Relaxed surfaces of GeAl2O5 (C2/c)

Miller indices refer to the conventional cell with roughly a = 9.6 Å, b = 4.8 Å, c = 6.7 Å, beta = 111.0°. A slab's termination, or an adsorbate's site, needn't be the most stable one. Unless it was free, the lattice is the bulk crystal's, which may come from another functional.

A (10-1) slab (32 Al, 16 Ge and 80 O atoms), relaxed in r2SCAN:
128
Lattice="9.4039 0 0 0 9.6611 0 0 0 26.6187" pbc="T T F"
O 1.438 3.807 6.937
O 6.14 8.269 6.937
O 7.386 0.818 7.716
O 2.684 1.597 7.716
O 7.152 5.56 7.69
O 2.45 6.516 7.69
Al 0.935 2.449 7.956
Al 5.637 9.628 7.956
O 3.973 4.166 8.141
O 8.675 7.91 8.141
Ge 2.146 4.783 8.191
Ge 6.848 7.294 8.191
O 8.584 3.117 8.273
Al 5.524 4.97 8.328
Al 0.822 7.107 8.328
O 3.882 8.959 8.273
O 0.566 0.689 8.516
O 5.268 1.726 8.516
Ge 2.341 0.165 8.719
Ge 7.043 2.251 8.719
O 0.472 5.489 8.783
O 5.174 6.588 8.783
Al 3.702 2.554 8.978
Al 8.404 9.523 8.978
Al 8.304 4.76 9.061
Al 3.602 7.316 9.061
O 1.877 3.22 9.397
O 6.484 3.919 9.415
O 1.782 8.157 9.415
O 6.579 8.856 9.397
O 2.875 1 10.225
O 7.577 1.415 10.225
O 2.854 5.883 10.155
O 7.556 6.193 10.155
O 3.976 3.227 10.799
O 8.678 8.849 10.799
O 8.621 4.008 10.878
O 3.919 8.068 10.878
Al 2.051 2.496 11.15
Al 6.791 4.783 11.247
Al 2.089 7.293 11.247
Al 6.753 9.581 11.15
O 5.18 0.738 11.475
O 0.478 1.677 11.475
O 5.189 5.561 11.491
O 0.487 6.516 11.491
Ge 3.485 4.865 11.642
Ge 8.187 7.211 11.642
Ge 3.51 0.003 11.798
Ge 8.212 2.412 11.798
O 1.825 4.111 11.932
O 6.527 7.965 11.932
O 6.521 3.14 11.975
O 1.819 8.936 11.975
Al 0.229 0.038 12.254
Al 4.931 2.377 12.254
Al 0.246 4.876 12.272
Al 4.948 7.2 12.272
O 7.762 0.747 12.581
O 3.06 1.669 12.581
O 7.773 5.606 12.611
O 3.071 6.471 12.611
O 8.825 3.367 13.341
O 4.098 3.879 13.277
O 8.8 8.197 13.277
O 4.123 8.709 13.341
O 0.448 0.775 14.008
O 5.15 1.64 14.008
O 0.459 5.577 14.037
O 5.161 6.499 14.037
Al 7.975 0.046 14.347
Al 3.273 2.37 14.347
Al 7.992 4.869 14.365
Al 3.29 7.208 14.365
O 6.402 4.106 14.644
O 1.7 7.97 14.644
O 1.693 3.135 14.686
O 6.395 8.942 14.686
Ge 4.711 4.834 14.82
Ge 0.009 7.242 14.82
Ge 4.736 0.034 14.977
Ge 0.034 2.381 14.977
O 3.032 0.73 15.128
O 7.734 1.685 15.128
O 3.041 5.569 15.143
O 7.743 6.508 15.143
Al 6.132 2.463 15.371
Al 1.43 9.614 15.371
Al 1.468 4.75 15.468
Al 6.17 7.326 15.468
O 4.302 3.238 15.74
O 9.004 8.839 15.74
O 8.947 4.019 15.82
O 4.245 8.057 15.82
O 5.346 5.831 16.394
O 0.644 6.245 16.394
O 5.366 1.053 16.463
O 0.664 1.363 16.463
O 6.439 3.327 17.204
O 1.642 4.026 17.222
O 6.344 8.051 17.222
O 1.737 8.75 17.204
Al 4.619 2.486 17.557
Al 9.22 4.692 17.641
Al 4.518 7.384 17.641
Al 9.321 9.591 17.557
O 7.749 0.658 17.835
O 3.047 1.757 17.835
Ge 5.879 4.995 17.9
Ge 1.177 7.081 17.9
O 7.654 5.52 18.103
O 2.952 6.557 18.103
Al 2.697 0.139 18.291
Al 7.399 2.276 18.291
O 4.339 4.129 18.346
O 9.041 7.948 18.346
Ge 1.373 2.463 18.428
Ge 6.075 9.613 18.428
O 8.949 3.08 18.478
O 4.247 8.996 18.478
Al 2.583 4.797 18.663
Al 7.285 7.279 18.663
O 1.068 0.73 18.929
O 5.77 1.686 18.929
O 0.835 5.648 18.902
O 5.537 6.428 18.902
O 2.081 3.438 19.682
O 6.783 8.638 19.682

A (10-1) slab (32 Al, 16 Ge and 80 O atoms), relaxed in r2SCAN with the first 52 atoms held:
128
Lattice="9.4039 0 0 0 9.6611 0 0 0 25.8816" pbc="T T F"
O 3.985 3.195 10.872
O 8.687 4.05 10.872
O 3.985 8.026 10.872
O 8.687 8.881 10.872
Al 2.073 2.469 11.152
Al 6.775 4.777 11.152
Al 2.073 7.299 11.152
Al 6.775 9.607 11.152
O 5.204 0.729 11.509
O 0.502 1.686 11.509
O 5.204 5.56 11.509
O 0.502 6.516 11.509
Ge 3.523 0 11.722
Ge 8.225 2.415 11.722
Ge 3.523 4.831 11.722
Ge 8.225 7.246 11.722
O 6.544 3.145 11.935
O 1.842 4.101 11.935
O 6.544 7.975 11.935
O 1.842 8.932 11.935
Al 0.272 0.054 12.292
Al 4.974 2.362 12.292
Al 0.272 4.884 12.292
Al 4.974 7.192 12.292
O 7.763 0.78 12.572
O 3.061 1.635 12.572
O 7.763 5.611 12.572
O 3.061 6.466 12.572
O 8.812 3.382 13.309
O 4.11 3.863 13.309
O 8.812 8.213 13.309
O 4.11 8.694 13.309
O 0.458 0.78 14.046
O 5.16 1.635 14.046
O 0.458 5.611 14.046
O 5.16 6.466 14.046
Al 7.949 0.054 14.327
Al 3.247 2.362 14.327
Al 7.949 4.884 14.327
Al 3.247 7.192 14.327
O 1.676 3.145 14.684
O 6.378 4.101 14.684
O 1.676 7.975 14.684
O 6.378 8.932 14.684
Ge 4.698 0 14.897
Ge 9.4 2.415 14.897
Ge 4.698 4.831 14.897
Ge 9.4 7.246 14.897
O 3.017 0.729 15.109
O 7.719 1.686 15.109
O 3.017 5.56 15.109
O 7.719 6.516 15.109
O 6.244 3.341 7.09
O 1.542 3.905 7.09
O 6.244 8.172 7.09
O 1.542 8.735 7.09
O 7.377 0.77 7.715
O 2.675 1.645 7.715
O 7.377 5.6 7.715
O 2.675 6.476 7.715
Al 0.985 2.463 8.062
Al 5.687 4.783 8.062
Al 0.985 7.294 8.062
Al 5.687 9.613 8.062
O 8.701 3.136 8.277
O 3.999 4.11 8.277
O 8.7 7.967 8.277
O 3.999 8.94 8.277
Ge 2.304 0.035 8.471
Ge 7.006 2.38 8.47
Ge 2.304 4.866 8.47
Ge 7.006 7.21 8.471
O 0.566 0.781 8.678
O 5.268 1.634 8.678
O 0.566 5.612 8.678
O 5.268 6.464 8.678
Al 3.717 2.466 9.053
Al 8.419 4.78 9.053
Al 3.717 7.297 9.054
Al 8.419 9.61 9.054
O 1.881 3.238 9.474
O 6.583 4.008 9.474
O 1.881 8.069 9.474
O 6.583 8.838 9.474
O 2.9 0.963 10.145
O 7.602 1.452 10.144
O 2.9 5.794 10.144
O 7.602 6.282 10.145
Al 6.15 2.492 15.448
Al 1.448 4.754 15.448
Al 6.107 7.265 15.383
Al 1.405 9.642 15.383
O 4.247 3.232 15.804
O 8.949 4.014 15.804
O 4.237 8.078 15.782
O 8.939 8.829 15.782
O 5.32 0.963 16.435
O 0.622 1.32 16.442
O 5.324 5.926 16.442
O 0.618 6.283 16.435
O 6.369 3.136 17.19
O 1.667 4.11 17.19
O 6.392 8.142 17.238
O 1.69 8.765 17.238
Al 9.309 0.008 17.539
Al 4.607 7.237 17.539
Al 4.576 2.73 17.623
Al 9.278 4.516 17.623
Ge 5.874 0.141 17.924
Ge 1.172 7.105 17.924
O 7.691 0.6 18.054
O 3.101 1.833 18.06
O 7.803 5.413 18.06
O 2.989 6.646 18.054
Al 2.723 0.169 18.233
Al 7.425 7.076 18.233
Al 7.317 2.308 18.419
Al 2.615 4.937 18.419
O 8.991 7.959 18.389
O 4.289 8.948 18.389
O 8.932 3.007 18.596
O 4.23 4.239 18.596
O 1.109 0.63 19.042
O 5.68 1.608 18.981
O 0.978 5.638 18.981
O 5.811 6.615 19.042
Ge 1.409 2.435 19.1
Ge 6.111 4.81 19.1

A (001) slab (16 Al, 8 Ge and 40 O atoms), relaxed in r2SCAN:
64
Lattice="5.325 0 0 -0.943 8.6101 0 0 0 26.5015" pbc="T T F"
O 2.351 0.71 6.696
O 4.192 7.092 7.25
Ge 0.276 8.171 7.323
O 4.586 2.355 7.672
O 1.206 6.716 7.828
Al 3.236 1.426 8.116
O 3.342 5.094 8.422
Al -0.25 5.713 8.422
Al 2.804 6.87 8.618
O 0.927 0.58 8.734
Al 0.513 2.484 8.816
O 0.708 4.315 8.967
O 3.76 0.007 9.119
O 2.328 2.538 9.347
Ge 2.374 4.368 9.791
O 4.557 6.797 9.845
Ge 5.298 0.015 10.207
O 2.179 6.206 10.38
O -0.023 1.913 10.503
O 3.797 4.319 10.965
O 1.572 0.069 11.156
Al 3.884 6.082 11.48
Al 1.661 1.809 11.626
O 1.238 3.682 11.636
O 3.367 8.058 11.712
Al 4.665 3.028 11.837
Al 1.537 7.297 11.832
O 3.314 1.878 12.273
O 0.184 6.141 12.256
O 2.643 5.912 12.9
O 0.44 1.59 13.007
Ge 1.118 4.839 13.166
Ge 4.169 0.6 13.335
O 4.847 3.85 13.495
O 1.701 8.138 13.602
O 1.973 3.561 14.228
O 4.159 7.909 14.245
Al 0.622 2.412 14.665
Al 2.806 6.753 14.669
O 0.976 5.991 14.79
O 4.049 1.758 14.866
Al 3.625 3.631 14.876
Al 0.459 7.968 15.022
O 3.714 5.371 15.346
O 1.489 1.121 15.537
O -0.016 3.527 15.999
O 2.165 7.844 16.122
Ge -0.011 5.424 16.295
Ge 2.913 1.072 16.711
O -0.214 7.253 16.656
O 2.958 2.902 17.155
O 1.527 5.433 17.382
O 4.579 1.125 17.535
Al 4.773 2.955 17.685
O 4.36 4.86 17.767
Al 1.539 7.179 17.884
O 1.945 0.345 18.08
Al -0.732 8.337 18.08
Al 2.05 4.014 18.385
O 3.138 7.334 18.674
O 0.7 3.085 18.83
Ge 4.068 5.879 19.178
O 0.152 6.958 19.252
O 2.936 4.73 19.805

A (31-4) slab (28 Al, 14 Ge and 70 O atoms), relaxed in r2SCAN:
112
Lattice="8.6616 0 0 -0.2111 10.5699 0 0 0 25.8648" pbc="T T F"
O 2.472 7.244 7.032
O 2.349 9.849 7.608
O 6.682 5.713 7.668
O 1.036 1.327 7.932
O 8.226 3.552 7.954
O 1.495 4.972 8.086
Al 8.371 5.484 8.116
Ge 1.601 8.384 8.077
Al 2.87 0.836 8.325
O 3.02 2.727 8.253
Ge 1.268 3.128 8.324
Al 2.78 6.109 8.274
O 0.033 7.418 8.302
O 6.784 9.706 8.497
Al 8.401 0.329 8.595
O 4.739 1.036 8.571
Ge 6.017 5.495 9.259
O 4.205 5.857 9.254
O 7.311 1.404 9.442
O 5.731 3.676 9.425
O 2.488 7.594 9.52
O 0.383 9.64 9.503
Al 7.61 8.338 9.57
Ge 5.932 0.129 9.67
Al 4.369 2.502 9.662
Al 7.456 3.153 9.671
O 6.133 7.28 9.807
O 7.845 5.099 9.888
Al 4.397 7.673 10.024
O 0.844 3.136 10.112
O 4.412 9.431 10.083
O 2.705 0.968 10.162
O 3.361 3.399 10.901
O 5.092 1.238 11.022
O 1.777 5.629 11.107
O 0.016 7.753 11.131
O 6.955 9.743 11.057
Al 0.276 4.615 11.349
Al 3.434 10.393 11.315
Ge 1.977 2.194 11.352
Ge 1.854 7.466 11.388
Al 0.26 9.808 11.386
Al 3.518 5.072 11.509
O 7.425 3.225 11.597
O 3.743 7.084 11.592
O 2.032 9.284 11.564
O 0.572 1.023 11.694
O 5.381 5.278 11.765
O 1.148 3.407 12.534
O 3.101 1.316 12.633
O 7.966 5.517 12.59
O 6.32 7.766 12.75
O 4.579 9.932 12.742
Al 8.18 1.982 12.821
Al 5.086 1.373 12.936
Ge 6.571 4.318 12.932
Al 8.056 7.264 12.929
Ge 6.466 9.603 12.932
Al 4.962 6.655 13.044
O 6.822 0.871 13.115
O 8.352 9.275 13.122
O 1.38 7.321 13.232
O 5.176 3.12 13.275
O 3.332 5.229 13.331
O 7.761 3.359 14.1
O 3.908 7.614 14.171
O 0.737 1.552 14.273
O 5.717 5.412 14.268
O 2.237 9.923 14.301
Al 0.963 3.564 14.356
Ge 2.626 1.171 14.477
Al 4.204 4.022 14.515
Ge 2.504 6.442 14.513
Al 0.836 8.814 14.55
Al 4.009 9.398 14.478
O 4.464 0.883 14.734
O 2.704 3.008 14.758
O 8.05 7.398 14.843
O 5.976 9.464 14.808
O 1.12 5.238 14.964
O 1.775 7.669 15.703
Al 0.083 0.964 15.841
O 3.636 5.501 15.753
O -0.143 9.776 15.782
O 5.297 3.538 15.977
O 7.009 1.357 16.058
Al 5.686 5.484 16.194
Al 0.111 6.135 16.203
Ge 7.21 8.507 16.195
Al 5.532 0.299 16.295
O 1.993 1.043 16.345
O 7.411 4.961 16.44
O 5.831 7.233 16.423
O 3.887 9.566 16.362
O 0.275 2.78 16.611
Ge 7.125 3.142 16.605
O 8.403 7.6 17.293
Al 4.741 8.308 17.27
O 6.147 9.5 17.368
Ge 3.213 5.509 17.541
Al 1.611 7.8 17.539
O 4.448 1.219 17.563
Al 1.701 2.528 17.591
O 1.461 5.91 17.612
Al 4.771 3.153 17.749
Ge 2.879 0.253 17.788
O 2.985 3.665 17.779
O 4.916 5.085 17.91
O 3.445 7.31 17.933
O 6.461 2.924 18.197
O 1.921 9.358 18.257
O 2.008 1.393 18.833

A (11-2) slab (16 Al, 8 Ge and 40 O atoms), relaxed in r2SCAN:
64
Lattice="5.325 0 0 -1.2864 9.7702 0 0 0 25.1392" pbc="T T F"
O 0.857 5.173 6.914
O 2.363 7.327 7.53
O -0.255 8.104 7.567
Ge 0.784 6.667 7.848
O 0.234 0.581 7.899
Al 1.345 3.95 8.046
Al 3.32 8.676 7.989
O 3.189 0.178 8.148
O 2.804 2.912 8.257
Ge 4.233 1.628 8.471
O -0.179 3.222 8.466
Al 0.35 9.37 8.847
Al 3.827 4.402 9.007
O -0.563 5.909 9.058
O 2.096 5.088 9.246
O 3.861 8.632 9.787
O 0.918 7.909 9.913
O 1.497 0.77 10.318
O 4.201 1.538 10.332
Al -0.684 7.028 10.496
O 3.597 3.858 10.748
Al 2.464 2.153 10.878
O 1.151 3.379 11.008
Ge 2.06 5.032 11.139
Ge 0.029 0.029 11.194
O 3.013 6.595 11.24
O 0.511 6.002 11.593
Al 1.604 7.756 11.618
Al 4.891 2.945 11.692
O 2.483 9.299 11.985
O -0.253 8.489 12.089
O 0.147 1.384 12.541
O 3.064 2.134 12.598
O 2.177 4.798 13.05
O 4.767 3.989 13.154
Al 3.645 0.572 13.447
Al 0.32 5.531 13.521
O 1.413 7.286 13.547
Ge 3.182 3.489 13.945
O 4.237 6.692 13.899
Ge -0.135 8.256 14.001
O 2.06 0.139 14.131
Al 0.747 1.364 14.261
O 3.653 9.43 14.391
Al 2.608 6.26 14.644
O 4.335 1.98 14.807
O 1.714 2.747 14.821
O 1.007 5.379 15.226
O 3.388 4.655 15.353
O -0.171 8.2 15.893
O 2.488 7.378 16.081
Al 3.423 8.885 16.132
Al 1.574 3.918 16.292
O 3.39 0.295 16.673
Ge 4.303 1.889 16.669
O 0.406 0.606 16.882
O 0.022 3.339 16.991
Al 3.929 4.612 17.15
Al 0.579 9.338 17.093
O 2.977 2.936 17.24
Ge 1.141 6.62 17.291
O 2.18 5.184 17.572
O -0.439 5.961 17.609
O 1.068 8.115 18.226
